Relaxed surfaces of Ti4O3N (Pm-3m)

Miller indices refer to the conventional cell with roughly a = 4.3 Å. A slab's termination, or an adsorbate's site, needn't be the most stable one. Unless it was free, the lattice is the bulk crystal's, which may come from another functional.

A (100) slab with Cl added as an adsorbate (ClN4O12Ti16, net moment 0.2 μB), relaxed in r2SCAN with the first 16 atoms held:
33
Lattice="4.2623 4.2623 0 -4.2623 4.2623 0 0 0 21.0934" pbc="T T F"
O 0 2.131 5.941
O -2.131 4.262 5.941
O 2.131 4.262 5.941
O 0 6.393 5.941
Ti 0 0 6.246
Ti 0 4.262 6.246
Ti -2.131 2.131 6.281
Ti 2.131 2.131 6.281
O 0 0 8.231
N -2.131 2.131 8.231
Ti 0 2.131 8.231
N 2.131 2.131 8.231
Ti -2.131 4.262 8.231
O 0 4.262 8.231
Ti 2.131 4.262 8.231
Ti 0 6.393 8.231
O -2.131 4.26 10.327
O 2.131 4.26 10.327
O 0 6.391 10.304
O 0 2.129 10.393
Ti -2.131 6.391 10.356
Ti 2.131 6.391 10.356
Ti 0 4.263 10.523
Ti 0 8.52 10.524
Ti -2.131 4.26 12.391
Ti 2.131 4.26 12.391
Ti 0 6.392 12.367
N -2.13 2.129 12.505
N 2.13 2.129 12.505
O 0 4.274 12.611
O 0 8.509 12.613
Ti 0 2.129 12.682
Cl 0 2.133 14.971

A (100) slab with OH added as an adsorbate (HN4O13Ti16, net moment 0.1 μB), relaxed in r2SCAN with the first 16 atoms held:
34
Lattice="4.2623 4.2623 0 -4.2623 4.2623 0 0 0 21.0934" pbc="T T F"
O 0 2.131 5.941
O -2.131 4.262 5.941
O 2.131 4.262 5.941
O 0 6.393 5.941
Ti 0 0 6.246
Ti 0 4.262 6.246
Ti -2.131 2.131 6.281
Ti 2.131 2.131 6.281
O 0 0 8.231
N -2.131 2.131 8.231
Ti 0 2.131 8.231
N 2.131 2.131 8.231
Ti -2.131 4.262 8.231
O 0 4.262 8.231
Ti 2.131 4.262 8.231
Ti 0 6.393 8.231
O -0.069 1.913 10.296
Ti -2.189 2.203 10.333
Ti 2.039 2.21 10.334
O -1.985 4.321 10.304
O -0.035 6.205 10.325
Ti 0.128 4.04 10.418
O 2.223 4.316 10.406
Ti 0.134 8.348 10.519
Ti 0.042 2.251 12.321
Ti -2.249 4.28 12.328
Ti -0.022 6.519 12.346
O 0.013 4.325 12.448
N 2.142 2.142 12.497
N -2.13 2.159 12.511
O -0.022 0.077 12.63
Ti 2.158 4.277 12.747
O 2.039 4.203 14.591
H 2.116 4.998 15.124

A (100) slab with OH added as an adsorbate (HN4O13Ti16, net moment 0.2 μB), relaxed in r2SCAN with the first 16 atoms held:
34
Lattice="4.2623 4.2623 0 -4.2623 4.2623 0 0 0 21.0934" pbc="T T F"
O 0 0 6
N -2.131 2.131 5.989
N 2.131 2.131 5.989
O 0 4.262 6
Ti 0 2.131 6.228
Ti -2.131 4.262 6.228
Ti 2.131 4.262 6.228
Ti 0 6.393 6.228
Ti 0 0 8.231
Ti -2.131 2.131 8.231
O 0 2.131 8.231
Ti 2.131 2.131 8.231
O -2.131 4.262 8.231
Ti 0 4.262 8.231
O 2.131 4.262 8.231
O 0 6.393 8.231
N -2.099 2.188 10.319
N 2.17 2.195 10.306
O -0.076 4.147 10.278
Ti -2.203 4.343 10.399
O -0.057 8.423 10.389
Ti 0.053 2.013 10.464
Ti 2.051 4.315 10.462
Ti 0.029 6.285 10.454
Ti 2.066 2.088 12.305
Ti 0.11 4.391 12.311
Ti 2.144 6.341 12.308
O -2.06 4.237 12.496
Ti 0.051 0.139 12.618
O -0.021 2.284 12.579
O 2.178 4.223 12.595
O -0.002 6.468 12.576
O 0.117 0.281 14.498
H -0.004 8.032 15.055

A (100) slab with OH added as an adsorbate (HN4O13Ti16, net moment 0.2 μB), relaxed in r2SCAN with the first 16 atoms held:
34
Lattice="4.2623 4.2623 0 -4.2623 4.2623 0 0 0 21.0934" pbc="T T F"
O 0 0 6
N -2.131 2.131 5.989
N 2.131 2.131 5.989
O 0 4.262 6
Ti 0 2.131 6.228
Ti -2.131 4.262 6.228
Ti 2.131 4.262 6.228
Ti 0 6.393 6.228
Ti 0 0 8.231
Ti -2.131 2.131 8.231
O 0 2.131 8.231
Ti 2.131 2.131 8.231
O -2.131 4.262 8.231
Ti 0 4.262 8.231
O 2.131 4.262 8.231
O 0 6.393 8.231
N 2.106 2.153 10.303
O -4.144 4.15 10.344
O 0.079 4.184 10.3
Ti -0.063 1.995 10.401
Ti 2.274 4.33 10.391
N 2.089 6.434 10.372
Ti -2.061 4.271 10.547
Ti -0.017 6.328 10.525
Ti -0.15 4.407 12.342
Ti -2.081 6.341 12.289
O 0.082 2.3 12.431
O 1.958 4.183 12.396
Ti 4.025 4.488 12.549
Ti 2.165 6.349 12.488
O -2.245 4.269 12.693
O -0.006 6.502 12.673
O 2.997 5.384 14.232
H -0.726 1.682 14.798

A (100) slab with H added as an adsorbate (HN4O12Ti16), relaxed in RPBE with the first 16 atoms held:
33
Lattice="4.3058 4.3058 0 -4.3058 4.3058 0 0 0 21.1587" pbc="T T F"
O 0 2.153 5.901
O -2.153 4.306 5.901
O 2.153 4.306 5.901
O 0 6.459 5.901
Ti 0 0 6.258
Ti -2.153 2.153 6.285
Ti 2.153 2.153 6.285
Ti 0 4.306 6.258
O 0 0 8.253
N -2.153 2.153 8.253
Ti 0 2.153 8.253
N 2.153 2.153 8.253
Ti -2.153 4.306 8.253
O 0 4.306 8.253
Ti 2.153 4.306 8.253
Ti 0 6.459 8.253
Ti -2.138 2.153 10.442
O 0 2.153 10.376
Ti 2.138 2.153 10.442
O -2.153 4.306 10.38
O 2.153 4.306 10.38
O 0 6.459 10.364
Ti 0 0.016 10.622
Ti 0 4.29 10.622
Ti 0 6.459 12.447
Ti -2.153 4.306 12.471
Ti 2.153 4.306 12.471
N -2.152 6.459 12.656
N 2.152 6.459 12.656
Ti 0 2.153 12.751
O 0 4.326 12.751
O 0 8.591 12.751
H 0 2.153 14.49

A (100) slab with OH added as an adsorbate (HN4O13Ti16), relaxed in RPBE with the first 16 atoms held:
34
Lattice="4.3058 4.3058 0 -4.3058 4.3058 0 0 0 21.1587" pbc="T T F"
O 0 2.153 5.901
O -2.153 4.306 5.901
O 2.153 4.306 5.901
O 0 6.459 5.901
Ti 0 0 6.258
Ti -2.153 2.153 6.285
Ti 2.153 2.153 6.285
Ti 0 4.306 6.258
O 0 0 8.253
N -2.153 2.153 8.253
Ti 0 2.153 8.253
N 2.153 2.153 8.253
Ti -2.153 4.306 8.253
O 0 4.306 8.253
Ti 2.153 4.306 8.253
Ti 0 6.459 8.253
O -0.027 2.349 10.381
O -2.03 4.257 10.354
O 2.233 4.261 10.434
Ti -2.201 6.395 10.403
Ti 2.076 6.392 10.418
O -0.053 6.676 10.351
Ti 0.118 4.532 10.491
Ti 0.108 0.179 10.58
Ti -0.012 2.062 12.428
Ti -2.247 4.304 12.406
Ti 0.035 6.385 12.405
N -2.137 2.174 12.639
N 2.152 2.159 12.581
O 0.009 4.282 12.56
O -0.008 8.575 12.732
Ti 2.188 4.357 12.876
O 2.092 4.322 14.747
H 2.132 5.138 15.268

A (100) slab with S added as an adsorbate (N4O12STi16, net moment 0.2 μB), relaxed in r2SCAN with the first 16 atoms held:
33
Lattice="4.2623 4.2623 0 -4.2623 4.2623 0 0 0 21.0934" pbc="T T F"
O 0 0 6
N -2.131 2.131 5.989
N 2.131 2.131 5.989
O 0 4.262 6
Ti 0 2.131 6.228
Ti -2.131 4.262 6.228
Ti 2.131 4.262 6.228
Ti 0 6.393 6.228
Ti 0 0 8.231
Ti -2.131 2.131 8.231
O 0 2.131 8.231
Ti 2.131 2.131 8.231
O -2.131 4.262 8.231
Ti 0 4.262 8.231
O 2.131 4.262 8.231
O 0 6.393 8.231
O 0.082 4.343 10.29
N -2.183 6.34 10.311
N 2.098 6.359 10.331
Ti 2.22 4.185 10.378
O -4.215 4.308 10.415
Ti -0.078 6.482 10.379
Ti -0.019 2.197 10.486
Ti -2.063 4.24 10.491
Ti 2.134 2.135 12.328
Ti -2.09 2.175 12.322
Ti -0.131 4.135 12.353
O 2.116 4.273 12.441
O 0.011 6.382 12.445
O 0.002 2.013 12.606
O -2.252 4.267 12.61
Ti 4.182 4.187 13.046
S 3.993 4.015 15.127

A (100) slab with S added as an adsorbate (N4O12STi16, net moment 0.8 μB), relaxed in r2SCAN with the first 16 atoms held:
33
Lattice="4.2623 4.2623 0 -4.2623 4.2623 0 0 0 21.0934" pbc="T T F"
O 0 0 6
N -2.131 2.131 5.989
N 2.131 2.131 5.989
O 0 4.262 6
Ti 0 2.131 6.228
Ti -2.131 4.262 6.228
Ti 2.131 4.262 6.228
Ti 0 6.393 6.228
Ti 0 0 8.231
Ti -2.131 2.131 8.231
O 0 2.131 8.231
Ti 2.131 2.131 8.231
O -2.131 4.262 8.231
Ti 0 4.262 8.231
O 2.131 4.262 8.231
O 0 6.393 8.231
Ti 2.224 4.223 10.323
O 0.069 4.331 10.297
N 2.116 6.378 10.301
Ti -0.04 6.486 10.323
N 2.106 2.106 10.407
O 0.048 0.048 10.454
Ti -0.01 2.184 10.518
Ti -2.078 4.252 10.518
Ti -2.072 2.19 12.288
O 2.054 4.347 12.321
O 0.084 6.317 12.321
Ti -0.128 4.135 12.377
Ti 2.12 2.12 12.513
O -0.05 1.976 12.668
O -2.287 4.212 12.668
Ti 4.04 4.04 13.007
S 3.052 3.052 14.74
